Relaxed structures from a DFT study of O on C's site next to P on Si's site in SiC (F-43m)

They can include metastable forms and reference structures, such as a clean host or a free molecule. Learned potentials proposed many of the starting structures, and made any amorphous part.

A periodic cell (C127OPSi127, charge +3), relaxed in DD-r2SCAN (15.3% exact exchange):
256
Lattice="-8.6886 8.6886 8.6886 8.6886 -8.6886 8.6886 8.6886 8.6886 -8.6886" pbc="T T T"
Si 8.633 6.571 -6.461
Si 8.692 4.344 -4.337
Si 6.506 6.523 -4.335
C 3.257 3.259 -3.258
C 11.945 3.258 -3.257
C 5.431 5.429 -3.259
C 9.773 5.43 -3.255
C 7.599 7.601 -3.253
C 5.431 9.771 -3.259
C 3.27 11.943 -3.262
Si 4.35 2.188 -2.179
Si 13.031 2.169 -2.169
Si 6.518 4.347 -2.171
Si 10.86 4.342 -2.165
Si 4.342 6.517 -2.171
Si 8.686 6.516 -2.164
Si 6.513 8.685 -2.166
Si 4.348 10.838 -2.176
C 3.255 1.094 -1.083
C 11.944 1.087 -1.086
C 1.084 3.261 -1.085
C 5.429 3.259 -1.085
C 9.77 3.255 -1.085
C 3.258 5.431 -1.086
C 7.601 5.43 -1.084
C 5.429 7.601 -1.084
C 3.258 9.773 -1.087
C 1.116 11.975 -1.08
Si 13.024 0.001 0
Si 2.17 2.196 0.002
Si 6.513 2.172 -0.004
Si 10.857 2.171 -0.001
Si 8.685 4.342 0
Si 4.346 4.351 0.001
Si 2.171 6.517 0
Si 6.516 6.515 0.003
Si 0 8.686 -0.001
Si 4.345 8.681 0.003
Si 2.174 10.844 -0.003
Si -0.056 0.055 0.055
C 11.945 -1.086 1.086
C 16.275 -1.079 1.094
C 1.078 1.101 1.094
C 5.413 1.069 1.082
C 9.771 1.085 1.086
C 14.114 1.089 1.086
C 3.257 3.261 1.088
C 7.596 3.253 1.087
C 11.944 3.258 1.085
C 1.085 5.432 1.086
C 5.432 5.431 1.09
C 9.772 5.429 1.086
C -1.086 7.605 1.086
C 3.259 7.602 1.088
C 7.602 7.602 1.089
C 1.089 9.779 1.083
C 5.43 9.776 1.085
C -1.07 11.963 1.082
C 3.251 11.975 1.056
C 1.119 14.167 1.052
Si 13.024 -2.172 2.174
Si 6.515 -0.005 2.168
Si 10.856 -0.003 2.17
Si 15.179 0.015 2.188
Si 2.117 0.055 2.227
Si -0.016 2.197 2.188
Si 4.343 2.179 2.168
Si 8.684 2.168 2.169
Si 13.026 2.174 2.169
Si 6.516 4.343 2.173
Si 10.857 4.343 2.165
Si 2.171 4.352 2.174
Si 0.001 6.52 2.17
Si 4.346 6.516 2.175
Si 8.689 6.515 2.17
Si -2.169 8.692 2.169
Si 2.173 8.686 2.171
Si 6.519 8.685 2.176
Si 0.003 10.861 2.168
Si 4.354 10.856 2.174
Si 2.201 13.032 2.195
C 5.413 -1.09 3.242
C 1.089 11.963 3.242
C 3.255 -3.256 3.267
C 11.944 -3.259 3.259
C 1.078 -1.079 3.273
C 9.771 -1.086 3.258
C 14.114 -1.087 3.261
C -1.09 1.089 3.261
C 3.261 1.083 3.256
C 7.596 1.082 3.255
C 11.947 1.085 3.257
C 1.086 3.262 3.261
C 5.429 3.255 3.257
C 9.775 3.258 3.26
C -1.086 5.429 3.257
C 3.258 5.432 3.259
C 7.61 5.43 3.267
C -3.259 7.601 3.26
C 1.085 7.605 3.258
C 5.435 7.603 3.264
C -1.084 9.78 3.255
C 3.257 9.783 3.25
C -3.256 11.947 3.257
C -1.084 14.115 3.256
Si 13.031 -4.342 4.342
Si 6.513 -2.176 4.344
Si 10.857 -2.173 4.344
Si 8.684 -0.004 4.341
Si 13.026 -0.003 4.347
Si -2.176 2.175 4.348
Si 6.512 2.168 4.341
Si 10.854 2.159 4.331
Si 4.34 4.345 4.342
Si 8.686 4.333 4.34
Si 0.002 4.35 4.347
Si -2.16 6.522 4.331
Si 2.172 6.519 4.344
Si 6.516 6.512 4.347
Si -4.334 8.69 4.34
Si 0.003 8.692 4.341
Si 4.345 8.689 4.344
Si -2.169 10.864 4.341
Si 2.175 10.863 4.344
Si 4.35 -4.351 4.36
Si 2.17 -2.171 4.368
Si -0.016 0.015 4.37
Si 4.343 -0.004 4.352
Si 2.164 2.181 4.354
C 7.603 -5.433 5.432
C 5.43 -3.258 5.432
C 9.77 -3.258 5.428
C 3.257 -1.085 5.433
C 7.596 -1.085 5.425
C 11.944 -1.087 5.431
C 1.086 1.089 5.435
C 5.429 1.085 5.428
C 9.775 1.087 5.43
C -1.084 3.257 5.429
C 3.259 3.257 5.43
C 7.603 3.26 5.433
C -3.255 5.417 5.427
C 1.086 5.432 5.431
C 5.429 5.431 5.431
C -1.089 7.601 5.43
C 3.257 7.606 5.428
C 7.618 7.598 5.448
C -3.261 9.773 5.433
C 1.084 9.78 5.425
C 5.432 9.773 5.432
C -1.086 11.947 5.428
C 9.804 5.436 5.459
C -5.437 7.572 5.459
Si 8.692 -6.509 6.517
Si 6.518 -4.344 6.52
Si 10.86 -4.338 6.514
Si 4.346 -2.172 6.523
Si 8.685 -2.173 6.514
Si 2.171 0.001 6.525
Si 6.516 0.001 6.515
Si 10.857 -0.008 6.515
Si 0.002 2.174 6.523
Si 4.341 2.169 6.517
Si 8.686 2.168 6.506
Si -2.151 4.34 6.512
Si 2.171 4.345 6.518
Si 6.5 4.337 6.51
Si 10.85 4.285 6.457
Si -4.286 6.526 6.457
Si 0.007 6.519 6.515
Si 4.337 6.516 6.514
Si 8.666 6.486 6.517
Si -6.488 8.711 6.517
Si -2.169 8.69 6.506
Si 2.172 8.691 6.515
Si 6.508 8.684 6.517
Si -0.002 10.86 6.515
O -5.301 5.3 7.473
C 5.431 -5.432 7.601
C 3.258 -3.259 7.603
C 7.601 -3.257 7.602
C 1.085 -1.086 7.604
C 5.432 -1.082 7.603
C 9.772 -1.086 7.602
C -1.086 1.085 7.602
C 3.258 1.087 7.604
C 7.61 1.095 7.603
C -3.255 3.254 7.59
C 1.086 3.258 7.605
C 5.429 3.258 7.603
C -1.085 5.429 7.602
C 3.257 5.43 7.602
C 7.593 5.433 7.606
C -3.288 7.572 7.609
C 1.085 7.604 7.602
C 5.427 7.604 7.603
C -1.096 9.766 7.603
C -7.569 7.568 7.651
Si 6.506 -6.507 8.696
Si 4.343 -4.344 8.689
Si 8.686 -4.336 8.689
Si 2.172 -2.173 8.689
Si 6.516 -2.17 8.688
Si 0.002 -0.003 8.692
Si 4.346 0.003 8.688
Si -2.16 2.159 8.694
Si 2.172 2.171 8.691
Si 6.516 2.175 8.685
Si -4.286 4.284 8.698
Si 0.007 4.343 8.691
Si 4.337 4.342 8.689
Si 8.666 4.344 8.659
Si -2.156 6.513 8.686
Si 2.171 6.516 8.689
Si 6.492 6.518 8.69
Si -4.345 8.711 8.659
Si 0.002 8.687 8.687
P -6.73 6.729 8.901
C -3.288 5.436 9.744
C -5.48 7.568 9.741
C 7.599 -5.426 9.774
C 5.429 -3.256 9.774
C 3.259 -1.085 9.775
C 1.085 1.085 9.777
C 5.435 1.091 9.776
C -1.089 3.258 9.774
C 3.257 3.255 9.779
C 1.085 5.429 9.777
C 5.427 5.43 9.776
C -1.092 7.599 9.771
Si 6.513 -4.338 10.858
Si 4.345 -2.17 10.853
Si 2.173 -0.001 10.858
Si 0.003 2.168 10.865
Si 4.345 2.171 10.862
Si -2.169 4.333 10.863
Si 2.172 4.342 10.864
Si 6.508 4.344 10.857
Si -4.345 6.486 10.883
Si 0.002 6.515 10.86
C 5.431 -5.432 11.944
C 3.258 -3.259 11.946
C -3.261 3.26 11.945
C -1.096 5.43 11.939
C 1.089 -1.09 11.952
C -1.084 1.082 11.953
C 3.257 1.078 11.956
C 1.084 3.253 11.952
Si 4.348 -4.349 13.011
Si 2.174 -2.176 13.016
Si 0.003 -0.005 13.033
Si -2.169 2.168 13.036
Si 2.175 2.172 13.036
Si -0.002 4.343 13.032
C 1.089 1.069 14.136
C -1.084 1.083 16.288

A periodic cell (C127OPSi127, charge +2, net moment 1 μB), relaxed in DD-r2SCAN (15.3% exact exchange):
256
Lattice="-8.6886 8.6886 8.6886 8.6886 -8.6886 8.6886 8.6886 8.6886 -8.6886" pbc="T T T"
Si 8.68 8.678 -8.675
Si 8.68 6.53 -6.527
C 5.431 7.601 -5.432
Si 4.345 4.341 -4.341
Si 8.692 4.348 -4.347
Si 6.519 6.518 -4.35
Si 4.343 8.687 -4.344
C 7.605 3.261 -3.262
C 11.946 3.269 -3.269
C 5.435 5.43 -3.263
C 9.779 5.435 -3.264
C 3.259 7.601 -3.259
C 7.613 7.602 -3.269
C 5.431 9.776 -3.259
C 3.257 3.247 -3.247
Si 4.352 2.17 -2.167
Si 8.691 2.176 -2.175
Si 13.034 2.175 -2.175
Si 2.174 4.345 -2.169
Si 6.519 4.348 -2.175
Si 10.862 4.347 -2.172
Si 4.347 6.517 -2.175
Si 8.691 6.519 -2.172
Si 2.173 8.684 -2.173
Si 6.519 8.69 -2.175
Si 4.341 10.856 -2.173
C 7.601 1.087 -1.084
C 11.946 1.09 -1.09
C 1.09 3.252 -1.081
C 5.431 3.257 -1.084
C 9.775 3.26 -1.089
C 3.259 5.431 -1.087
C 7.604 5.432 -1.089
C 1.087 7.602 -1.084
C 5.433 7.603 -1.09
C 3.258 9.773 -1.087
C 3.206 14.105 -1.1
C 3.254 1.052 -1.047
P 1.99 15.024 -0.181
Si 8.695 0.002 -0.001
Si 13.029 0.001 -0.001
Si 4.409 0.065 0.015
Si 2.177 2.184 0.006
Si 6.535 2.191 -0.002
Si 10.862 2.174 -0.002
Si 15.207 2.167 0.002
Si 0.002 4.345 0.002
Si 8.693 4.35 -0.003
Si 4.346 4.351 -0.001
Si 2.172 6.517 0.001
Si 6.517 6.518 -0.002
Si -0.002 8.684 0.001
Si 4.345 8.686 -0.001
Si 2.167 10.847 -0.005
Si 6.51 10.864 0.002
Si 4.333 13.025 0.013
C 1.071 14.105 1.035
C 7.605 -1.083 1.089
C 11.947 -1.087 1.086
C 1.124 1.052 1.082
C 5.452 1.108 1.103
C 9.776 1.086 1.084
C 14.12 1.085 1.085
C -1.076 3.247 1.086
C 3.261 3.261 1.089
C 7.609 3.265 1.087
C 11.948 3.257 1.085
C 1.084 5.431 1.088
C 5.43 5.432 1.084
C 9.776 5.432 1.085
C -1.088 7.601 1.088
C 3.257 7.603 1.086
C 7.601 7.604 1.085
C 1.084 9.773 1.087
C 5.428 9.776 1.085
C 3.253 11.945 1.082
O 3.486 -0.857 1.315
Si 4.409 -2.158 2.237
Si 8.695 -2.174 2.175
Si 13.029 -2.174 2.174
Si 6.543 0.011 2.183
Si 10.861 -0.002 2.17
Si 15.197 0.002 2.174
Si 2.186 0.065 2.237
Si 0.004 2.17 2.181
Si 4.354 2.2 2.183
Si 8.694 2.174 2.168
Si 13.032 2.172 2.171
Si -2.17 4.341 2.174
Si 10.861 4.343 2.167
Si 2.17 4.351 2.175
Si 6.517 4.351 2.168
Si -0.003 6.517 2.175
Si 4.341 6.518 2.17
Si 8.687 6.518 2.167
Si -2.173 8.687 2.172
Si 2.17 8.686 2.174
Si 6.516 8.688 2.171
Si -0.002 10.856 2.17
Si 4.345 10.853 2.174
Si 2.185 13.025 2.162
C 3.254 -3.22 3.224
C 1.124 -1.09 3.224
C 1.088 11.962 3.244
C -1.072 14.122 3.244
C 7.601 -3.256 3.26
C 11.946 -3.263 3.262
C 5.452 -1.069 3.28
C 9.776 -1.088 3.259
C -1.082 1.083 3.255
C 3.275 1.108 3.28
C 7.611 1.091 3.263
C 11.948 1.082 3.255
C -3.258 3.258 3.259
C 1.087 3.257 3.26
C 5.435 3.267 3.263
C 9.776 3.256 3.254
C -1.091 5.43 3.264
C 3.256 5.432 3.259
C 7.599 5.432 3.254
C -3.26 7.601 3.26
C 1.081 7.603 3.262
C 5.426 7.605 3.255
C -1.087 9.776 3.26
C 3.256 9.776 3.257
C -3.258 11.946 3.26
Si 4.352 -4.339 4.342
Si 8.691 -4.348 4.348
Si 10.862 -2.175 4.346
Si 0.004 0.008 4.342
Si 8.694 -0.004 4.346
Si -2.174 2.174 4.346
Si 6.517 2.173 4.346
Si 10.857 2.161 4.333
Si -0.004 4.347 4.348
Si 8.677 4.334 4.326
Si 13.03 4.343 4.34
Si 4.34 4.351 4.346
Si -2.178 6.518 4.347
Si 2.169 6.518 4.346
Si 6.505 6.514 4.333
Si 10.855 6.512 4.33
Si -0.004 8.69 4.347
Si 4.342 8.688 4.344
Si 8.687 8.686 4.34
Si -2.171 10.862 4.344
Si 2.173 10.864 4.339
Si 2.177 -2.167 4.356
Si 6.535 -2.174 4.364
Si 4.354 0.011 4.372
Si 2.17 2.191 4.364
C 7.605 -5.434 5.433
C 5.431 -3.256 5.429
C 9.775 -3.261 5.433
C 3.261 -1.083 5.433
C 7.609 -1.085 5.438
C 1.087 1.087 5.429
C 5.435 1.091 5.439
C 9.776 1.081 5.428
C 11.946 3.248 5.421
C -1.091 3.261 5.433
C 3.259 3.265 5.438
C 7.599 3.256 5.428
C -3.274 5.433 5.445
C 1.082 5.432 5.433
C 5.425 5.432 5.428
C 9.764 5.42 5.414
C -1.098 7.602 5.442
C 3.256 7.604 5.43
C 7.592 7.602 5.421
C -3.262 9.771 5.435
C 1.085 9.78 5.426
C 5.431 9.776 5.43
Si 8.692 -6.519 6.52
Si 6.519 -4.348 6.52
Si 4.346 -2.174 6.524
Si 8.693 -2.175 6.522
Si 2.17 0.002 6.524
Si 6.517 -0.004 6.523
Si -0.004 2.176 6.52
Si 4.34 2.174 6.523
Si 8.677 2.154 6.506
Si -2.175 4.348 6.52
Si 2.169 4.35 6.522
Si 6.498 4.334 6.506
Si 10.824 4.298 6.47
Si -4.356 6.53 6.509
Si 0 6.519 6.519
Si 4.339 6.518 6.516
Si 8.642 6.48 6.47
Si -6.504 8.678 6.509
Si -2.175 8.697 6.521
Si 2.172 8.691 6.514
Si 6.511 8.686 6.515
C 5.435 -5.435 7.602
C 3.259 -3.259 7.603
C 7.604 -3.261 7.604
C 1.084 -1.084 7.603
C 5.43 -1.088 7.605
C -1.091 1.091 7.602
C 3.256 1.086 7.605
C 7.599 1.081 7.605
C 9.764 3.242 7.593
C -3.274 3.273 7.605
C 1.082 3.26 7.604
C 5.425 3.256 7.605
C -1.093 5.435 7.607
C 3.257 5.432 7.604
C 7.586 5.42 7.593
C -3.293 7.599 7.641
C 1.086 7.604 7.602
C 5.428 7.603 7.601
C 9.76 7.551 7.588
Si 4.347 -4.347 8.689
Si 2.172 -2.171 8.689
Si 6.517 -2.175 8.691
Si -0.003 0.003 8.689
Si 4.341 -0.002 8.69
Si 2.169 2.174 8.691
Si 6.505 2.161 8.686
Si 0 4.347 8.691
Si 4.339 4.343 8.69
Si 8.642 4.298 8.652
Si -2.161 6.522 8.694
Si 2.172 6.517 8.689
Si 6.502 6.512 8.684
C 5.433 -3.263 9.775
C 3.257 -1.087 9.775
C 1.081 1.09 9.775
C 5.426 1.082 9.777
C 7.592 3.248 9.775
C -1.098 3.269 9.774
C 3.256 3.257 9.776
C 1.086 5.429 9.777
C 5.428 5.429 9.775
C -3.293 5.469 9.771
C 7.6 7.598 9.771
Si 4.345 -2.174 10.858
Si 2.17 0.001 10.858
Si -0.004 2.175 10.862
Si 4.342 2.172 10.86
Si -2.175 4.349 10.869
Si 2.172 4.342 10.864
Si 6.511 4.343 10.858
C 3.258 -3.259 11.945
C 1.084 -1.086 11.945
C -1.087 1.087 11.948
C 3.256 1.085 11.949
C -3.262 3.263 11.943
C 1.085 3.254 11.952
Si 4.345 0.002 13.026
Si -2.171 2.171 13.035
Si 2.173 2.167 13.036
C 3.253 -1.09 14.118
C 1.088 1.071 14.134
C -1.072 1.071 16.294

A periodic cell (C127OPSi127, charge +1), relaxed in DD-r2SCAN (15.3% exact exchange):
256
Lattice="-8.6886 8.6886 8.6886 8.6886 -8.6886 8.6886 8.6886 8.6886 -8.6886" pbc="T T T"
C 5.433 7.601 -5.433
Si 6.522 6.516 -4.353
Si 4.345 4.339 -4.34
Si 4.345 8.687 -4.347
C 7.604 3.26 -3.262
C 11.946 3.271 -3.271
C 5.435 5.43 -3.262
C 9.779 5.435 -3.265
C 3.26 7.601 -3.259
C 7.615 7.602 -3.271
C 5.432 9.774 -3.26
C 3.258 3.245 -3.245
Si 4.349 2.162 -2.161
Si 8.69 2.175 -2.176
Si 13.034 2.176 -2.178
Si 2.174 4.342 -2.169
Si 6.519 4.347 -2.176
Si 10.863 4.348 -2.174
Si 4.347 6.517 -2.175
Si 8.692 6.519 -2.174
Si 2.174 8.686 -2.172
Si 6.52 8.69 -2.178
Si 4.339 10.859 -2.177
C 7.602 1.088 -1.084
C 11.947 1.09 -1.091
C 1.091 3.251 -1.081
C 5.432 3.258 -1.084
C 9.776 3.261 -1.09
C 3.26 5.43 -1.087
C 7.605 5.433 -1.09
C 1.089 7.602 -1.082
C 5.434 7.603 -1.091
C 3.258 9.774 -1.087
C 3.197 14.079 -1.126
C 3.255 1.049 -1.042
P 2.071 15.105 -0.101
Si 8.693 0.003 -0.001
Si 4.408 0.064 0.035
Si 2.178 2.179 0.007
Si 6.54 2.197 0.001
Si 10.863 2.174 -0.003
Si 15.21 2.164 -0.001
Si 0.003 4.342 0.002
Si 4.347 4.35 -0.001
Si 8.696 4.352 -0.002
Si 2.173 6.517 0.001
Si 6.518 6.519 -0.003
Si -0.001 8.686 0.002
Si 4.344 8.688 -0.003
Si 2.165 10.855 -0.007
Si 6.507 10.866 -0.001
Si 4.32 13.04 -0.004
Si 0.007 17.354 -0.004
C 1.046 14.08 1.026
C 7.605 -1.082 1.09
C 1.13 1.049 1.083
C 5.469 1.125 1.103
C 9.777 1.087 1.084
C 14.122 1.083 1.084
C -1.074 3.245 1.086
C 3.262 3.262 1.09
C 7.615 3.271 1.087
C 11.949 3.257 1.085
C 1.085 5.43 1.088
C 5.43 5.433 1.084
C 9.778 5.434 1.085
C -1.088 7.601 1.088
C 3.256 7.604 1.085
C 7.601 7.605 1.085
C 1.084 9.774 1.087
C 5.427 9.778 1.084
C 3.252 11.951 1.08
O 3.6 -0.744 1.428
Si 2.168 13.04 2.149
Si 0.007 15.202 2.149
Si 8.693 -2.173 2.175
Si 4.408 -2.137 2.236
Si 6.545 0.016 2.188
Si 10.862 -0.003 2.169
Si 15.205 -0.004 2.169
Si 2.207 0.064 2.236
Si 0.011 2.162 2.177
Si 4.359 2.201 2.188
Si 8.697 2.176 2.169
Si 13.034 2.17 2.17
Si -2.169 4.339 2.174
Si 2.171 4.35 2.175
Si 10.862 4.344 2.17
Si 6.52 4.353 2.169
Si -0.003 6.517 2.175
Si 4.341 6.519 2.169
Si 8.688 6.518 2.17
Si -2.175 8.687 2.174
Si 2.169 8.688 2.173
Si 6.513 8.69 2.17
Si -0.005 10.859 2.168
Si 4.34 10.861 2.169
C 3.255 -3.214 3.221
C 1.13 -1.089 3.221
C 1.087 11.96 3.245
C -1.073 14.12 3.245
C 7.602 -3.256 3.26
C 11.947 -3.263 3.262
C 5.469 -1.069 3.297
C 9.777 -1.088 3.259
C -1.08 1.081 3.253
C 3.275 1.125 3.297
C 7.616 1.094 3.266
C 11.949 1.079 3.251
C -3.256 3.256 3.258
C 1.087 3.258 3.26
C 5.438 3.272 3.267
C 9.777 3.256 3.253
C -1.091 5.43 3.263
C 3.255 5.433 3.259
C 7.6 5.433 3.253
C -3.262 7.601 3.262
C 1.081 7.603 3.262
C 5.423 7.605 3.251
C -1.089 9.774 3.261
C 3.256 9.778 3.255
C -3.259 11.945 3.261
Si 4.349 -4.333 4.335
Si 8.69 -4.348 4.347
Si 10.863 -2.175 4.346
Si 0.011 0.005 4.335
Si 8.697 -0.003 4.348
Si -2.171 2.172 4.344
Si 6.52 2.176 4.348
Si 10.86 2.16 4.333
Si -0.004 4.347 4.347
Si 8.68 4.337 4.33
Si 13.028 4.34 4.343
Si 4.341 4.353 4.348
Si -2.181 6.516 4.35
Si 2.169 6.519 4.346
Si 6.504 6.516 4.333
Si 10.854 6.51 4.338
Si -0.006 8.69 4.348
Si 4.342 8.69 4.342
Si 8.683 8.684 4.343
Si -2.173 10.86 4.346
Si 2.171 10.866 4.336
Si 0.003 13.036 4.339
Si 2.178 -2.165 4.351
Si 6.54 -2.171 4.369
Si 4.359 0.016 4.373
Si 2.173 2.197 4.369
C 7.604 -5.434 5.433
C 5.432 -3.256 5.43
C 9.776 -3.262 5.433
C 3.262 -1.082 5.434
C 7.615 -1.085 5.443
C 1.087 1.088 5.43
C 5.438 1.094 5.444
C 9.777 1.081 5.428
C 11.943 3.241 5.413
C -1.09 3.26 5.433
C 3.259 3.271 5.443
C 7.6 3.256 5.428
C -3.272 5.432 5.443
C 1.082 5.433 5.433
C 5.424 5.433 5.428
C 9.761 5.417 5.411
C -1.1 7.602 5.443
C 3.256 7.605 5.429
C 7.585 7.599 5.413
C -3.264 9.77 5.437
C 1.085 9.78 5.426
C 5.43 9.777 5.428
Si 6.519 -4.348 6.519
Si 4.347 -2.173 6.522
Si 8.696 -2.174 6.525
Si 2.171 0.003 6.522
Si 6.52 -0.003 6.525
Si -0.004 2.175 6.519
Si 4.341 2.176 6.525
Si 8.68 2.158 6.509
Si -2.178 4.347 6.52
Si 6.502 4.337 6.509
Si 10.83 4.306 6.479
Si 2.169 4.352 6.525
Si -4.368 6.513 6.524
Si -0.003 6.519 6.52
Si 4.341 6.518 6.516
Si 8.65 6.486 6.479
Si -6.52 8.665 6.524
Si -2.182 8.693 6.528
Si 2.172 8.692 6.514
Si 6.514 8.684 6.512
C 5.435 -5.435 7.602
C 3.26 -3.259 7.602
C 7.605 -3.262 7.605
C 1.085 -1.084 7.602
C 5.43 -1.088 7.605
C -1.091 1.091 7.602
C 3.255 1.087 7.605
C 7.6 1.081 7.605
C 9.761 3.239 7.589
C -3.272 3.271 7.604
C 1.082 3.261 7.605
C 5.424 3.256 7.605
C -1.094 5.435 7.607
C 3.257 5.434 7.606
C 7.583 5.417 7.589
C 9.735 7.542 7.563
C -3.296 7.6 7.647
C 1.085 7.605 7.602
C 5.429 7.603 7.601
Si 4.347 -4.347 8.689
Si 2.173 -2.171 8.689
Si 6.518 -2.175 8.691
Si -0.003 0.003 8.689
Si 4.341 -0.003 8.691
Si 2.169 2.174 8.691
Si 6.504 2.16 8.688
Si -0.003 4.348 8.691
Si 4.341 4.344 8.691
Si 8.65 4.306 8.659
Si -2.166 6.523 8.695
Si 2.172 6.518 8.69
Si 6.51 6.51 8.682
Si 4.343 8.689 8.686
C 5.434 -3.263 9.775
C 3.256 -1.087 9.776
C 1.081 1.09 9.775
C 5.423 1.079 9.777
C 7.585 3.241 9.771
C -1.1 3.271 9.775
C 3.256 3.257 9.777
C 1.085 5.43 9.777
C 5.429 5.429 9.775
C -3.296 5.475 9.772
C 3.259 7.601 9.773
C 7.606 7.597 9.769
Si 4.344 -2.175 10.86
Si 2.169 0.001 10.86
Si -0.006 2.176 10.862
Si 4.342 2.17 10.862
Si 2.172 4.342 10.864
Si 6.514 4.34 10.856
Si -2.182 4.356 10.866
Si 4.343 6.514 10.861
C 3.258 -3.259 11.946
C 1.084 -1.085 11.946
C -1.089 1.089 11.947
C -3.264 3.265 11.942
C 3.256 1.083 11.95
C 1.085 3.254 11.952
Si 4.34 -0.004 13.033
Si -2.173 2.174 13.032
Si 2.171 2.164 13.038
C 3.252 -1.092 14.123
C 1.087 1.073 14.132
Si 0.003 2.167 15.208
C -1.073 1.073 16.292
